Relaxed structures: amorphous SiO2/HfO2 with an oxide layer of 75% Sc and 25% Ce

Each slab has the added oxide between SiO2 below and HfO2 above. Learned potentials melted, quenched and relaxed it. DFT then relaxed only its middle, for up to 12 steps.

A slab (Ce2Hf24O109Sc6Si24), relaxed in r2SCAN:
165
Lattice="10.5 0 0 0 10.5 0 0 0 29" pbc="T T F"
O 0.204 5.249 5.342
O 2.096 7.242 5.476
O 9.776 2.42 5.597
O 7.091 1.838 5.743
O 10 7.893 5.698
O 7.37 8.236 5.681
O 4.869 7.239 5.811
O 8.949 10.359 5.806
Si 0.604 6.722 5.963
Si 8.625 1.405 6.229
Si 10.411 3.842 6.179
O 4.255 3.054 6.347
Si 3.409 7.758 6.32
Si 8.78 8.806 6.279
O 3.461 9.398 6.345
Si 6.324 7.329 6.533
Si 5.748 2.313 6.63
O 7.015 5.874 6.722
O 1.421 3.504 6.762
O 9.135 4.276 7.092
O 5.224 0.851 7.151
O 2.651 1.291 7.338
Si 2.862 2.906 7.269
Si 3.783 0.12 7.376
O 6.499 3.457 7.502
Si 7.624 4.631 7.546
O 0.657 6.54 7.58
O 3.221 7.095 7.798
O 8.755 1.414 7.872
O 8.639 8.682 7.928
O 6.136 8.044 7.997
Si 1.826 6.92 8.622
O 3.176 3.6 8.727
O 3.758 9.966 8.837
Si 7.291 8.768 8.887
O 7.843 4.937 9.11
O 7.026 10.352 9.135
Si 8.086 1.074 9.338
O 1.601 8.385 9.312
O 2.054 5.772 9.727
O 7.356 2.416 9.894
Si 2.7 9.426 9.931
Si 2.647 4.291 10.081
Si 7.985 3.857 10.292
O 7.591 7.971 10.261
O 9.548 3.668 10.543
O 9.062 0.579 10.55
O 1.925 0.132 10.7
O 1.493 3.409 10.77
O 3.61 8.636 11.028
O 3.885 4.314 11.12
Si 0.209 3.854 11.642
O 7.339 4.468 11.621
O 9.918 7.617 11.601
Si 8.361 7.926 11.672
O 0.408 5.377 12.132
Si 9.019 0.341 12.18
Si 1.629 0.474 12.277
O 8.147 9.378 12.415
O 0.081 0.095 12.588
Si 3.178 8.479 12.579
Si 4.127 4.374 12.727
Si 0.407 6.875 12.701
O 7.465 6.934 12.678
O 1.921 7.468 12.672
O 5.282 5.544 12.804
O 2.219 1.835 12.872
Si 6.865 5.369 12.855
O 10.358 3.036 12.977
O 8.251 1.373 13.099
O 2.664 9.945 13.104
O 4.722 3.032 13.461
O 4.429 7.998 13.458
O 2.853 4.856 13.568
Sc 6.325 8.728 13.694
O 5.55 10.493 13.726
Sc 3.917 1.208 13.989
Sc 8.652 3.035 14.239
O 7.298 4.564 14.182
O 10.297 7.013 14.162
Ce 1.429 3.44 14.802
Ce 3.506 6.665 15.246
O 9.927 4.236 15.27
Sc 6.457 0.456 15.518
Sc 5.707 3.492 15.484
O 6.961 8.913 15.517
O 4.957 5.3 15.629
O 4.896 1.668 15.654
O 2.22 1.786 15.662
O 7.509 2.163 15.715
O 2.52 8.398 15.764
O 1.77 5.357 15.918
Sc 10.3 6.15 15.919
O 8.775 6.753 17.238
O 6.18 0.053 17.528
O 8.634 0.063 17.51
O 0.935 3.457 17.606
O 3.44 3.492 17.577
O 6.186 3.606 17.558
O 3.446 6.85 17.59
O 0.852 6.964 17.596
O 0.95 10.444 17.602
O 3.455 10.461 17.567
O 8.675 3.573 17.715
O 6.272 6.981 17.692
Hf 7.424 8.752 17.713
Hf 2.29 1.672 17.811
Hf 2.266 8.776 17.76
Hf 7.613 1.827 17.966
Hf 2.264 5.135 18.002
Hf 7.514 5.265 18.047
Hf 4.821 3.468 19.125
Hf 10.137 3.476 19.145
Hf 4.839 6.979 19.139
O 8.924 8.661 19.102
Hf 4.826 10.472 19.098
Hf 10.101 10.456 19.059
Hf 10.096 7.018 19.151
O 3.739 1.721 19.332
O 3.723 8.703 19.288
O 9.018 1.726 19.394
O 3.74 5.209 19.444
O 8.953 5.325 19.447
O 1.018 1.72 19.531
O 6.276 1.778 19.533
O 6.266 8.806 19.488
O 0.983 5.219 19.585
O 6.251 5.218 19.612
O 0.959 8.707 19.552
O 5.097 3.486 21.245
O 10.348 3.485 21.24
O 5.098 6.985 21.242
O 10.347 6.991 21.242
O 5.097 10.486 21.244
O 10.349 10.487 21.243
O 2.376 3.489 21.439
O 7.624 3.482 21.439
O 2.375 6.991 21.434
O 7.625 6.987 21.441
O 2.376 10.49 21.437
O 7.626 10.483 21.442
Hf 1.262 1.739 21.725
Hf 6.51 1.733 21.729
Hf 1.262 5.241 21.722
Hf 6.511 5.235 21.727
Hf 1.259 8.74 21.723
Hf 6.511 8.736 21.728
Hf 3.848 3.488 22.83
Hf 9.098 3.484 22.826
Hf 3.845 6.989 22.826
Hf 9.098 6.988 22.828
Hf 3.845 10.487 22.829
Hf 9.099 10.485 22.831
O 5.142 1.736 23.202
O 10.393 1.739 23.199
O 2.701 5.24 23.249
O 5.144 5.24 23.202
O 10.394 5.24 23.196
O 5.136 8.736 23.196
O 10.389 8.74 23.198
O 2.7 1.74 23.254
O 7.951 1.736 23.256
O 7.953 5.234 23.251
O 2.695 8.74 23.253
O 7.947 8.736 23.261

A slab (Ce2Hf24O109Sc6Si24), relaxed in r2SCAN:
165
Lattice="10.5 0 0 0 10.5 0 0 0 29" pbc="T T F"
O 7.592 0.254 5.307
O 5.003 0.852 5.298
O 8.409 8.034 5.313
O 10.147 10.115 5.533
O 2.281 0.068 5.584
O 4.732 4.597 5.747
O 7.334 5.437 5.685
Si 8.635 9.6 5.835
O 6.743 2.852 5.853
Si 6.46 1.243 5.968
O 2.041 4.934 6.021
Si 3.574 0.929 6.096
O 3.147 2.494 6.051
O 9.927 5.965 6.118
Si 8.407 6.592 6.143
Si 6.264 4.363 6.303
Si 3.355 4.049 6.436
Si 0.918 10.482 6.482
Si 0.693 5.272 6.889
O 0.814 1.424 7.204
O 8.428 9.501 7.444
O 3.861 0.274 7.572
O 6.341 0.931 7.56
O 0.218 3.897 7.553
O 7.872 6.981 7.635
O 0.94 9.397 7.686
O 5.873 8.886 7.751
O 6.105 4.55 7.935
O 3.555 4.084 8.062
O 1.153 6.205 8.116
Si 7.405 8.448 8.14
Si 5.293 10.36 8.213
Si 0.314 2.493 8.295
O 9.287 2.164 8.688
Si 4.897 4.13 8.975
Si 0.49 9.403 9.251
O 5.296 2.691 9.523
O 1.266 2.464 9.613
O 9.707 10.301 9.641
Si 1.227 6.662 9.655
O 0.194 7.898 9.722
O 5.254 0.076 9.795
O 7.533 8.523 9.779
Si 9.037 1.23 9.993
O 2.778 7.027 9.993
O 4.705 5.224 10.133
O 1.746 9.879 10.141
O 7.487 1.252 10.359
Si 5.886 1.454 10.36
Si 4.165 6.631 10.732
O 5.262 7.812 10.676
O 0.689 5.653 10.797
Si 0.958 2.21 11.2
Si 6.797 8.138 11.193
O 9.879 1.809 11.265
Si 1.874 10.039 11.749
O 5.36 1.703 11.835
O 1.927 1.151 11.926
O 7.406 6.876 11.971
O 1.225 3.521 12.067
O 3.219 9.315 12.249
O 6.74 4.032 12.254
Si 0.602 4.995 12.266
O 3.962 6.437 12.325
O 6.662 9.272 12.416
O 0.63 9.465 12.618
Si 5.909 2.832 12.849
O 9.676 5.03 13.014
Sc 7.624 5.46 13.258
O 1.56 5.542 13.474
O 4.57 3.236 13.736
Sc 3.588 5.128 13.728
Ce 4.464 8.511 13.652
O 6.72 1.97 13.964
O 9.165 0.581 14.282
Hf 7.29 10.164 14.251
O 5.002 10.444 14.261
Hf 0.059 9.431 14.493
O 5.734 5.537 14.592
O 8.665 8.652 14.626
Sc 0.114 5.477 15.038
O 3.546 6.905 14.984
Hf 5.03 1.728 15.244
O 2.768 1.762 15.216
O 8.631 5.674 15.233
O 0.428 7.521 15.184
O 2.177 9.413 15.17
O 0.514 3.274 15.645
O 6.333 8.684 15.594
O 2.939 4.429 15.65
Sc 9.479 1.773 15.844
O 6.866 0.779 15.98
Si 2.117 3.077 15.975
O 0.174 0.131 16.343
Hf 2.191 7.497 16.318
Hf 4.956 5.177 16.355
Ce 7.977 7.292 16.406
Hf 2.311 0.273 16.73
O 5.049 3.178 16.759
O 4.389 0.63 17.011
O 0.944 6.044 17.08
O 6.611 5.682 17.305
Hf 6.217 10.002 17.437
O 2.35 2.455 17.501
O 3.822 6.441 17.567
O 2.598 8.99 17.599
O 8.14 9.244 17.619
O 8.931 1.743 17.723
O 5.22 8.559 18.223
Hf 9.807 10.133 18.41
O 8.797 6.364 18.612
O 1.115 0.588 18.729
Hf 4.66 2.194 18.66
Si 4.496 7.265 18.836
O 6.267 0.918 18.9
Sc 0.245 5.981 18.927
O 0.296 8.503 19.011
O 6.241 3.473 19.107
O 0.694 4.098 19.305
Hf 7.181 5.323 19.316
Hf 7.85 2.152 19.401
Hf 1.722 2.515 19.532
Sc 2.161 9.365 19.547
O 5.643 6.484 19.614
O 3.495 3.465 19.731
O 3.452 0.693 19.758
O 3.307 7.641 19.869
O 8.922 0.47 19.962
O 8.61 3.932 19.953
O 2.184 2.195 21.553
O 7.433 2.198 21.564
O 2.181 5.699 21.557
O 7.429 5.701 21.57
O 2.18 9.19 21.553
O 7.427 9.194 21.566
O 4.713 2.194 21.754
O 9.96 2.196 21.758
O 4.711 5.694 21.751
O 9.957 5.696 21.758
O 4.709 9.192 21.759
O 9.956 9.191 21.762
Hf 3.599 0.443 22.036
Hf 8.848 0.444 22.048
Hf 3.597 3.944 22.036
Hf 3.594 7.442 22.039
Hf 8.845 3.945 22.051
Hf 8.841 7.444 22.052
Hf 0.938 2.192 23.141
Hf 6.183 2.193 23.148
Hf 0.932 5.693 23.144
Hf 0.936 9.19 23.143
Hf 6.177 5.693 23.151
Hf 6.181 9.192 23.151
O 2.231 0.44 23.507
O 7.478 0.446 23.519
O 2.231 3.939 23.51
O 7.477 3.941 23.525
O 2.231 7.446 23.517
O 7.477 7.448 23.531
O 5.035 0.445 23.57
O 10.291 0.444 23.57
O 5.034 3.946 23.567
O 10.29 3.946 23.572
O 5.034 7.44 23.57
O 10.288 7.441 23.575

A slab (Ce2Hf24O109Sc6Si24), relaxed in r2SCAN:
165
Lattice="10.5 0 0 0 10.5 0 0 0 29" pbc="T T F"
O 1.678 7.81 5.182
O 2.26 10.498 5.414
O 1.025 2.388 5.624
O 9.948 6.637 5.647
O 1.518 5.007 5.679
O 4.038 8.484 5.834
Si 2.509 8.99 5.94
O 7.526 5.428 5.953
Si 1.042 6.544 5.963
Si 2.102 1.363 6.29
O 3.497 2.172 6.279
O 5.216 6.1 6.314
O 5.687 0.768 6.439
O 5.747 3.474 6.354
Si 0.705 3.779 6.399
O 9.637 4.157 6.372
Si 9.001 5.64 6.501
Si 6.244 4.941 6.8
Si 4.938 7.596 6.842
Si 4.978 2.168 6.894
O 6.199 8.6 7.114
O 2.074 9.091 7.492
O 1.365 6.654 7.562
Si 6.011 10.142 7.581
O 1.629 1.094 7.838
O 0.963 3.523 8.001
O 8.922 6.267 7.993
O 7.383 0.137 8.249
O 4.189 7.248 8.21
O 9.574 1.588 8.298
O 6.573 4.87 8.407
O 4.911 2.234 8.537
Si 1.471 7.997 8.488
Si 0.591 2.062 8.641
O 4.709 10.22 8.607
O 10.448 8.305 8.915
Si 9.019 7.543 8.976
Si 8.236 1.189 9.117
O 7.365 2.531 9.342
Si 4.294 1.047 9.419
Si 6.826 3.998 9.764
Si 3.919 7.504 9.813
O 2.291 7.666 9.813
O 7.858 8.001 9.829
O 0.842 1.814 10.179
O 5.368 3.81 10.461
O 4.557 6.225 10.521
O 8.648 0.592 10.556
O 4.411 8.735 10.71
O 3.601 1.283 10.755
O 7.937 4.66 10.766
O 2.612 4.581 10.884
Si 4.218 4.782 11.097
O 10.485 4.253 11.557
Sc 1.539 0.945 11.796
Si 8.921 4.147 11.985
Si 8.739 1.016 12.12
Si 1.539 4.233 12.11
Si 3.888 9.093 12.249
O 2.425 9.747 12.203
O 8.458 2.62 12.28
O 2.058 2.747 12.545
O 4.506 4.543 12.668
O 4.991 10.221 12.665
O 10.185 0.763 12.835
O 7.634 0.16 12.909
O 3.971 7.758 13.177
Sc 4.037 2.548 13.313
O 8.753 5.04 13.352
O 1.639 5.232 13.38
Si 6.18 0.168 13.655
O 5.885 1.756 13.931
O 6.791 6.728 14.165
Ce 4.385 6.032 14.38
O 3.084 1.421 14.582
Si 7.705 5.458 14.579
O 0.07 3.136 14.89
Sc 10.129 1.224 14.957
O 3.735 3.785 15.046
O 6.753 4.233 14.966
O 6.23 9.773 14.973
Ce 0.392 5.056 15.289
O 9.065 8.797 15.344
Sc 7.14 8.187 15.621
Sc 6.716 2.422 15.733
Si 3.409 2.374 15.838
O 8.673 5.906 15.833
O 0.95 0.096 15.939
O 1.233 6.929 15.88
O 8.425 1.362 15.989
O 5.052 6.745 16.144
Hf 0.195 8.732 16.259
O 4.838 1.862 16.455
O 2.403 2.481 17.073
O 7.117 7.698 17.624
O 10.334 4.961 17.829
O 10.233 2.158 17.905
O 6.855 2.354 17.857
O 3.279 5.067 17.945
O 10.233 7.537 17.877
O 10.175 10.056 17.925
O 3.305 0.004 18.033
O 6.732 5.144 18.014
O 3.199 7.622 17.95
O 6.776 10.304 17.96
Hf 1.396 0.966 18.066
Hf 4.897 6.342 18.14
Hf 8.509 1.102 18.188
Hf 8.543 6.23 18.151
Hf 5.131 0.956 18.262
Sc 1.578 6.388 18.298
O 4.86 2.555 19.426
Hf 10.308 3.62 19.405
Hf 6.751 3.726 19.442
Hf 6.858 8.874 19.428
Hf 3.247 8.96 19.441
O 1.615 2.482 19.532
Hf 3.19 3.773 19.486
O 5.125 7.794 19.529
Hf 10.238 8.821 19.558
O 8.507 2.528 19.679
O 8.508 7.658 19.721
O 8.561 5.014 19.838
O 1.493 7.79 19.761
O 1.451 10.302 19.843
O 1.492 5.024 19.922
O 4.991 5.049 19.923
O 5.05 10.263 19.942
O 8.526 10.278 19.888
O 3.263 3.894 21.582
O 6.765 3.894 21.583
O 10.265 3.896 21.585
O 3.264 9.144 21.57
O 6.762 9.146 21.571
O 10.265 9.149 21.569
O 3.264 1.17 21.765
O 6.764 1.171 21.769
O 10.264 1.175 21.767
O 3.264 6.418 21.776
O 6.765 6.419 21.775
O 10.265 6.421 21.765
Hf 1.513 0.056 22.052
Hf 5.013 0.054 22.051
Hf 8.514 0.057 22.052
Hf 1.513 5.304 22.066
Hf 5.014 5.304 22.067
Hf 8.515 5.303 22.067
Hf 3.264 2.636 23.161
Hf 6.764 2.636 23.163
Hf 10.264 2.637 23.165
Hf 3.264 7.892 23.158
Hf 6.765 7.893 23.157
Hf 10.265 7.891 23.152
O 1.515 3.93 23.538
O 5.013 3.929 23.536
O 8.513 3.929 23.539
O 1.513 9.182 23.523
O 5.012 9.183 23.524
O 8.511 9.182 23.52
O 1.514 1.487 23.583
O 5.012 1.488 23.581
O 8.514 1.487 23.585
O 1.51 6.742 23.587
O 5.015 6.743 23.59
O 8.518 6.743 23.587

A slab (Ce2Hf24O109Sc6Si24), relaxed in r2SCAN:
165
Lattice="10.5 0 0 0 10.5 0 0 0 29" pbc="T T F"
O 0.426 2.668 5.19
O 3.056 2.138 5.312
O 5.72 2.302 5.255
O 8.345 2.953 5.343
O 6.562 4.777 5.821
Si 6.883 3.196 5.95
Si 4.426 1.811 6.103
Si 1.737 2.535 6.146
Si 9.728 3.36 6.051
O 4.343 6.039 6.145
O 10.031 4.957 6.176
O 3.531 8.483 6.223
O 1.696 6.511 6.324
O 4.562 0.267 6.48
Si 3.181 6.99 6.725
O 1.871 3.975 6.914
Si 5.746 5.693 6.87
Si 0.891 5.282 7.016
O 1.403 1.349 7.222
Si 4.098 9.515 7.346
O 6.633 6.939 7.358
O 4.299 2.592 7.526
O 6.863 2.815 7.545
O 9.836 2.84 7.605
O 9.449 0.381 8.08
Si 0.095 1.511 8.178
O 5.412 4.876 8.231
O 5.341 8.984 8.235
Si 5.512 3.273 8.345
O 3.284 7.019 8.36
O 7.892 8.933 8.407
O 2.936 9.624 8.498
O 0.522 5.616 8.554
Si 6.588 8.017 8.562
Si 8.618 10.119 9.231
Si 2.822 8.228 9.384
O 7.402 0.603 9.729
O 0.473 1.839 9.719
O 5.646 2.668 9.848
Si 0.243 6.573 9.825
O 9.21 7.077 9.79
O 1.305 7.82 9.886
O 6.59 7.194 9.956
O 9.616 9.723 10.4
Si 6.206 1.269 10.528
O 3.772 8.405 10.687
O 4.906 0.344 10.759
Si 7.946 7.035 10.82
Si 0.068 2.372 11.172
O 9.403 3.497 11.203
O 0.317 5.734 11.223
O 2.269 10.407 11.22
Si 3.773 9.873 11.463
O 8.158 5.673 11.674
Sc 0.504 9.86 11.8
O 1.353 3.067 11.887
Si 9.58 4.939 11.932
O 7.849 8.238 11.891
O 6.748 1.73 12.015
O 10.059 1.192 12.163
O 4.096 9.813 13.037
O 10.265 8.297 13.059
Ce 5.392 2.645 13.275
Si 8.644 8.415 13.273
Si 1.8 2.983 13.43
O 3.198 2.186 13.452
O 9.873 4.748 13.521
O 5.964 4.653 13.603
O 8.381 9.923 13.857
O 1.197 10.177 13.898
O 1.903 4.429 14.153
Ce 9.112 1.329 14.256
O 8.25 7.284 14.337
O 0.728 2.25 14.424
Sc 3.091 0.252 14.471
Si 0.47 5.036 14.73
O 4.967 1.134 15.028
O 0.793 6.574 14.987
Hf 0.812 8.518 14.954
Si 5.559 5.126 15.107
O 4.353 6.194 15.076
O 7.211 2.207 15.16
O 2.799 8.879 15.577
O 5.114 3.607 15.671
Si 5.798 2.119 16.008
O 6.217 8.572 15.962
O 10.471 4.307 16.099
O 6.656 5.748 16.146
Hf 4.423 7.872 16.121
Hf 7.91 7.631 16.23
O 9.756 8.773 16.177
O 9.879 0.978 16.264
O 2.501 1.008 16.452
Sc 0.931 2.293 16.506
O 5.736 1.731 17.562
O 8.472 6.454 17.818
O 4.208 6.841 17.805
Hf 9.851 10.1 17.867
O 1.597 3.649 18
O 8.017 8.994 17.979
O 1.223 9.05 17.975
O 4.584 9.434 18.003
O 8.239 3.874 18.087
O 1.259 6.258 18.087
Hf 2.753 10.399 18.132
O 4.754 4.241 18.216
Sc 6.654 5.141 18.201
Sc 10.018 5.072 18.168
O 0.781 1.061 18.516
Hf 2.986 5.273 18.512
Sc 6.593 0 18.556
O 8.491 0.922 18.637
O 3.241 1.445 19.355
Hf 4.873 2.692 19.539
O 6.401 6.719 19.451
Hf 8.136 2.619 19.612
Hf 1.151 7.695 19.575
Hf 8.248 7.682 19.589
Hf 4.662 7.953 19.566
Hf 1.433 2.558 19.654
O 9.938 6.526 19.844
O 10.072 3.55 19.94
O 9.926 9.124 19.897
O 6.381 1.421 19.958
O 2.997 6.628 19.984
O 2.908 9.189 20.01
O 3.007 3.907 20.112
O 6.539 3.953 20.059
O 6.415 9.153 20.074
O 1.229 2.747 21.714
O 4.731 2.747 21.71
O 8.239 2.745 21.714
O 1.228 7.998 21.703
O 4.73 7.999 21.704
O 8.234 7.994 21.706
O 1.228 0.025 21.897
O 4.733 0.025 21.9
O 8.232 0.022 21.895
O 1.227 5.272 21.905
O 4.728 5.271 21.907
O 8.231 5.271 21.906
Hf 2.977 4.158 22.196
Hf 6.479 4.16 22.198
Hf 9.979 4.154 22.2
Hf 2.979 9.411 22.184
Hf 6.481 9.408 22.187
Hf 9.98 9.405 22.183
Hf 1.229 1.49 23.293
Hf 4.732 1.494 23.292
Hf 8.232 1.487 23.293
Hf 1.228 6.746 23.289
Hf 4.727 6.747 23.29
Hf 8.23 6.744 23.292
O 2.979 0.344 23.712
O 6.484 0.343 23.716
O 9.978 0.339 23.713
O 2.981 2.785 23.667
O 6.479 2.785 23.667
O 9.98 2.782 23.675
O 2.977 5.597 23.72
O 6.479 5.599 23.719
O 9.977 5.595 23.723
O 2.976 8.038 23.656
O 6.476 8.04 23.662
O 9.979 8.037 23.662

A slab (Ce2Hf24O109Sc6Si24), relaxed in r2SCAN:
165
Lattice="10.5 0 0 0 10.5 0 0 0 29" pbc="T T F"
O 8.34 2.939 5.238
O 9.342 5.638 5.478
O 2.795 9.296 5.669
O 4.373 0.968 5.826
O 0.444 3.66 5.837
O 0.24 7.899 5.802
Si 9.357 4.074 5.924
O 2.63 5.498 5.943
O 7.881 7.636 6.199
O 5.598 9.187 6.249
Si 9.432 7.019 6.346
O 2.979 3.093 6.443
O 5.832 3.13 6.367
Si 4.148 9.952 6.374
O 5.072 6.774 6.536
Si 1.552 8.604 6.541
Si 7.42 2.819 6.647
Si 1.805 4.212 6.568
Si 4.413 2.364 6.675
Si 6.339 7.835 6.813
Si 3.541 6.37 6.991
O 8.438 3.956 7.323
O 2.469 7.542 7.406
O 0.802 9.751 7.405
O 7.462 1.465 7.58
O 9.897 6.681 7.886
O 1.189 4.68 8.025
O 3.784 10.035 7.966
O 4.423 2.023 8.263
O 3.766 5.393 8.266
O 6.7 7.83 8.39
Si 0.62 0.262 8.644
O 9.77 1.144 8.631
O 1.883 1.278 8.645
Si 3.447 0.871 8.828
Si 0.252 5.694 8.886
Si 8.202 1.289 9.034
O 5.649 4.067 9.742
Si 4.513 5.224 9.705
O 1.076 6.819 9.74
O 9.697 4.99 9.827
O 7.817 10.421 9.832
O 7.796 2.554 9.857
Si 6.155 7.884 9.946
O 0.496 9.638 9.881
O 5.304 6.555 10.167
O 3.705 0.567 10.388
Si 1.241 8.267 10.488
O 2.822 8.578 10.468
Si 6.752 3.409 10.722
O 5.335 9.097 10.661
O 3.4 4.873 10.817
O 7.591 8.013 10.795
Si 8.126 9.484 11.075
Si 9.356 4.338 11.246
Si 3.832 9.635 11.201
O 10.15 2.953 11.386
O 7.734 4.466 11.432
O 6.128 2.392 11.808
O 0.651 8.03 11.971
Si 3.421 4.935 12.444
O 8.739 9.976 12.393
O 9.925 5.147 12.562
O 3.501 9.774 12.753
O 4.778 4.246 13.02
O 2.062 4.298 13.045
O 3.331 6.453 13.001
Si 5.34 2.717 13.179
Sc 0.274 3.209 13.228
Ce 0.871 6.487 13.445
O 4.196 1.713 13.471
O 8.999 2.273 13.709
Sc 2.865 0.57 14.337
O 1.402 2.008 14.377
O 6.421 2.829 14.45
Ce 9.343 10.332 14.601
O 6.062 6.344 14.758
O 10.166 7.886 14.796
Si 8.035 2.714 14.907
Sc 4.051 6.781 14.901
O 7.84 9.244 15.143
O 0.524 4.703 15.231
O 2.139 7.387 15.153
O 1.187 9.856 15.242
O 8.168 4.229 15.513
Si 0.951 8.318 15.726
Hf 2.172 3.37 15.779
Sc 6.023 4.629 15.787
O 3.814 4.866 15.776
O 8.395 1.532 15.958
O 3.406 1.776 15.985
Sc 6.71 7.72 16.004
O 4.763 8.345 16.023
Hf 9.783 4.607 16.949
O 0.484 3.013 17.134
O 0.62 7.824 17.242
O 5.893 6.12 17.327
O 5.495 3.461 17.505
O 8.196 7.172 17.464
O 5.262 0.018 17.667
O 10.472 10.386 17.703
O 2.844 3.507 17.8
O 3.159 6.893 17.838
O 2.76 10.418 17.797
O 8.459 3.452 17.93
Hf 4.051 8.83 17.892
O 7.996 10.244 17.857
Sc 9.223 1.501 17.994
Hf 4.078 1.635 17.965
Hf 4.146 5.121 18.129
Hf 9.33 8.733 18.195
O 0.377 5.269 18.561
O 5.603 8.454 19.079
Hf 1.364 3.384 19.236
Hf 6.829 3.42 19.226
Hf 6.871 6.733 19.181
Hf 1.555 6.98 19.175
Hf 1.342 10.447 19.238
Hf 6.603 10.433 19.235
O 0.239 1.741 19.446
O 5.524 1.758 19.426
O 2.761 1.715 19.632
O 5.483 5.111 19.59
O 0.258 8.591 19.613
O 7.984 1.605 19.677
O 2.685 5.17 19.718
O 8.031 5.186 19.727
O 8.031 8.535 19.75
O 2.789 8.668 19.659
O 6.852 3.4 21.343
O 6.853 6.9 21.343
O 6.851 10.401 21.344
O 1.6 3.4 21.353
O 1.602 6.899 21.354
O 1.6 10.402 21.354
O 4.126 3.396 21.548
O 9.379 3.397 21.544
O 4.127 6.895 21.547
O 9.38 6.897 21.541
O 4.126 10.396 21.548
O 9.378 10.395 21.545
Hf 3.013 1.646 21.84
Hf 8.266 1.646 21.828
Hf 3.013 5.145 21.84
Hf 8.265 5.146 21.828
Hf 3.015 8.645 21.839
Hf 8.266 8.646 21.828
Hf 0.348 3.395 22.936
Hf 5.603 3.395 22.93
Hf 0.348 6.895 22.935
Hf 5.602 6.895 22.929
Hf 0.349 10.395 22.936
Hf 5.603 10.394 22.93
O 1.643 1.649 23.313
O 6.896 1.648 23.3
O 1.643 5.146 23.311
O 6.895 5.148 23.299
O 1.643 8.648 23.31
O 6.895 8.647 23.298
O 4.456 1.645 23.361
O 9.702 1.646 23.356
O 4.455 5.146 23.361
O 9.701 5.147 23.358
O 4.455 8.645 23.361
O 9.701 8.645 23.358
